Relaxed structures: Pnnm OsSb2(010) on P63/mmc MoTe2(0001)

4 cells of OsSb2(010) on 7 of MoTe2(0001), with [001] along [1-100]; the film is strained by +4.3% and −4.8% in the plane and −0.6% along its normal. The learned potential PET-MAD placed the film on the substrate, for up to three pairs of terminations. DFT then relaxed up to 6 Å on each side of the interface, with the rest of the substrate held and the rest of the film rigid, and the same atoms of each slab alone.

The interface (28 Mo, 28 Os, 56 Sb and 56 Te atoms), relaxed in r2SCAN+rVV10:
168
Lattice="0 6.1415 0 -12.4104 -3.0708 0 0 0 64" pbc="T T F"
Te -10.642 -2.047 7.043
Te -8.87 1.024 7.043
Te -5.324 1.024 7.043
Te -1.778 1.024 7.043
Te -7.097 4.094 7.043
Te -3.551 4.094 7.043
Te -0.005 4.094 7.043
Mo -8.872 -1.023 8.833
Mo -5.326 -1.023 8.833
Mo -10.644 2.048 8.833
Mo -7.099 2.048 8.833
Mo -3.553 2.048 8.833
Mo -0.007 2.048 8.833
Mo -1.78 5.119 8.833
Te -10.643 -2.047 10.627
Te -8.87 1.023 10.627
Te -5.325 1.024 10.627
Te -1.779 1.024 10.627
Te -7.098 4.094 10.627
Te -3.552 4.094 10.627
Te -0.006 4.094 10.627
Te -8.865 -1.024 14.105
Te -5.319 -1.024 14.105
Te -10.637 2.047 14.105
Te -7.092 2.047 14.105
Te -3.546 2.047 14.105
Te 0 2.047 14.105
Te -1.773 5.118 14.105
Mo -10.637 -2.047 15.9
Mo -8.865 1.024 15.9
Mo -5.319 1.024 15.9
Mo -1.773 1.024 15.9
Mo -7.092 4.094 15.9
Mo -3.546 4.094 15.9
Mo 0 4.094 15.9
Te -8.865 -1.024 17.695
Te -5.319 -1.024 17.695
Te -10.637 2.047 17.695
Te -7.092 2.047 17.695
Te -3.546 2.047 17.695
Te 0 2.047 17.695
Te -1.773 5.118 17.695
Te -10.637 -2.047 21.224
Te -8.865 1.024 21.224
Te -5.319 1.024 21.224
Te -1.773 1.024 21.224
Te -7.092 4.094 21.224
Te -3.546 4.094 21.224
Te 0 4.094 21.224
Mo -8.865 -1.024 23.02
Mo -5.319 -1.024 23.02
Mo -10.637 2.047 23.02
Mo -7.092 2.047 23.02
Mo -3.546 2.047 23.02
Mo 0 2.047 23.02
Mo -1.773 5.118 23.02
Te -10.637 -2.047 24.815
Te -8.865 1.024 24.815
Te -5.319 1.024 24.815
Te -1.773 1.024 24.815
Te -7.092 4.094 24.815
Te -3.546 4.094 24.815
Te 0 4.094 24.815
Te -8.856 -1.055 28.299
Te -5.324 -1.055 28.316
Te -10.638 2.013 28.329
Te -7.091 2.01 28.291
Te -3.54 2.013 28.322
Te -0.003 2.011 28.295
Te -1.772 5.082 28.285
Mo -10.635 -2.045 30.096
Mo -8.836 0.979 30.103
Mo -5.339 1.004 30.105
Mo -1.751 0.957 30.098
Mo -7.102 4.031 30.097
Mo -0.035 4.045 30.097
Mo -3.528 4.084 30.098
Te -10.646 2.014 31.825
Te -3.53 2.017 31.847
Te -8.852 -1.062 31.9
Te -5.33 -1.063 31.864
Te -7.093 2.008 31.939
Te -0.004 2.006 31.905
Te -1.772 5.076 31.936
Sb -10.496 0.47 34.942
Sb -4.29 0.452 34.948
Sb -4.289 3.563 34.945
Sb -10.489 3.544 34.954
Os -12.32 -1.066 36.094
Os -6.132 -1.064 36.116
Os -12.319 2.005 36.095
Os -6.099 2.004 36.072
Sb -8.161 0.475 36.841
Sb -1.953 0.464 36.842
Sb -8.157 3.529 36.845
Sb -1.955 3.539 36.841
Sb -11.236 -1.073 38.369
Sb -5.034 -1.073 38.378
Sb -11.236 1.998 38.368
Sb -5.028 1.998 38.357
Os -9.269 0.463 39.271
Os -3.064 0.462 39.27
Os -9.268 3.532 39.272
Os -3.063 3.533 39.27
Sb -7.299 -1.076 40.213
Sb -7.299 1.995 40.213
Sb -1.094 1.995 40.213
Sb -1.094 5.066 40.213
Sb -10.406 0.465 41.677
Sb -4.201 0.465 41.677
Sb -10.406 3.535 41.677
Sb -4.201 3.535 41.677
Os -12.384 -1.083 42.612
Os -6.178 -1.083 42.612
Os -12.384 1.988 42.612
Os -6.178 1.988 42.612
Sb -8.154 0.446 43.544
Sb -1.949 0.446 43.544
Sb -8.154 3.517 43.544
Sb -1.949 3.517 43.544
Sb -11.255 -1.088 45.007
Sb -5.05 -1.088 45.007
Sb -11.255 1.983 45.007
Sb -5.05 1.983 45.007
Os -9.277 0.449 45.941
Os -3.072 0.449 45.941
Os -9.277 3.52 45.941
Os -3.072 3.52 45.941
Sb -7.299 -1.076 46.876
Sb -7.299 1.995 46.876
Sb -1.094 1.995 46.876
Sb -1.094 5.066 46.876
Sb -10.406 0.465 48.34
Sb -4.201 0.465 48.34
Sb -10.406 3.535 48.34
Sb -4.201 3.535 48.34
Os -12.384 -1.083 49.275
Os -6.178 -1.083 49.275
Os -12.384 1.988 49.275
Os -6.178 1.988 49.275
Sb -8.154 0.446 50.206
Sb -1.949 0.446 50.206
Sb -8.154 3.517 50.206
Sb -1.949 3.517 50.206
Sb -11.255 -1.088 51.67
Sb -5.05 -1.088 51.67
Sb -11.255 1.983 51.67
Sb -5.05 1.983 51.67
Os -9.294 0.447 52.614
Os -3.088 0.447 52.614
Os -9.294 3.517 52.614
Os -3.088 3.517 52.614
Sb -7.31 -1.086 53.489
Sb -7.31 1.984 53.489
Sb -1.105 1.985 53.489
Sb -1.105 5.055 53.489
Sb -10.4 0.444 55.091
Sb -4.194 0.445 55.091
Sb -10.4 3.515 55.091
Sb -4.194 3.515 55.091
Os -6.256 -1.091 55.775
Os -6.256 1.98 55.775
Os -0.051 1.98 55.775
Os -0.051 5.051 55.775
Sb -8.028 0.443 56.997
Sb -1.823 0.443 56.997
Sb -8.028 3.514 56.997
Sb -1.823 3.514 56.997

The strained slab of Pnnm OsSb2(010) alone (28 Os and 56 Sb atoms), relaxed in r2SCAN+rVV10:
84
Lattice="0 6.1415 0 -12.4104 -3.0708 0 0 0 35.84" pbc="T T F"
Sb -10.52 0.413 6.878
Sb -4.315 0.413 6.88
Sb -10.52 3.484 6.878
Sb -4.315 3.484 6.88
Os -12.33 -1.125 8.083
Os -6.126 -1.124 8.083
Os -12.33 1.947 8.083
Os -6.126 1.947 8.083
Sb -8.191 0.41 8.804
Sb -1.984 0.41 8.804
Sb -8.191 3.481 8.804
Sb -1.984 3.481 8.804
Sb -11.243 -1.126 10.347
Sb -5.038 -1.126 10.347
Sb -11.243 1.945 10.347
Sb -5.038 1.945 10.347
Os -9.28 0.409 11.252
Os -3.075 0.409 11.252
Os -9.28 3.48 11.252
Os -3.075 3.48 11.252
Sb -7.311 -1.127 12.189
Sb -7.311 1.944 12.189
Sb -1.105 1.944 12.189
Sb -1.105 5.014 12.189
Sb -10.417 0.414 13.654
Sb -4.212 0.414 13.654
Sb -10.417 3.485 13.654
Sb -4.212 3.485 13.654
Os -12.395 -1.134 14.588
Os -6.19 -1.134 14.588
Os -12.395 1.937 14.588
Os -6.19 1.937 14.588
Sb -8.166 0.395 15.52
Sb -1.96 0.395 15.52
Sb -8.166 3.466 15.52
Sb -1.96 3.466 15.52
Sb -11.267 -1.139 16.984
Sb -5.061 -1.139 16.984
Sb -11.267 1.932 16.984
Sb -5.061 1.932 16.984
Os -9.288 0.398 17.918
Os -3.083 0.398 17.918
Os -9.288 3.469 17.918
Os -3.083 3.469 17.918
Sb -7.311 -1.127 18.852
Sb -7.311 1.944 18.852
Sb -1.105 1.944 18.852
Sb -1.105 5.014 18.852
Sb -10.417 0.414 20.317
Sb -4.212 0.414 20.317
Sb -10.417 3.485 20.317
Sb -4.212 3.485 20.317
Os -12.395 -1.134 21.251
Os -6.19 -1.134 21.251
Os -12.395 1.937 21.251
Os -6.19 1.937 21.251
Sb -8.166 0.395 22.183
Sb -1.96 0.395 22.183
Sb -8.166 3.466 22.183
Sb -1.96 3.466 22.183
Sb -11.267 -1.139 23.647
Sb -5.061 -1.139 23.647
Sb -11.267 1.932 23.647
Sb -5.061 1.932 23.647
Os -9.305 0.396 24.59
Os -3.1 0.396 24.59
Os -9.305 3.466 24.59
Os -3.1 3.466 24.59
Sb -7.322 -1.137 25.465
Sb -7.322 1.934 25.465
Sb -1.116 1.934 25.465
Sb -1.116 5.004 25.465
Sb -10.411 0.393 27.067
Sb -4.206 0.394 27.067
Sb -10.411 3.464 27.067
Sb -4.206 3.464 27.067
Os -6.267 -1.142 27.752
Os -6.267 1.929 27.752
Os -0.062 1.929 27.752
Os -0.062 5 27.752
Sb -8.039 0.392 28.974
Sb -1.834 0.392 28.974
Sb -8.039 3.463 28.974
Sb -1.834 3.463 28.974
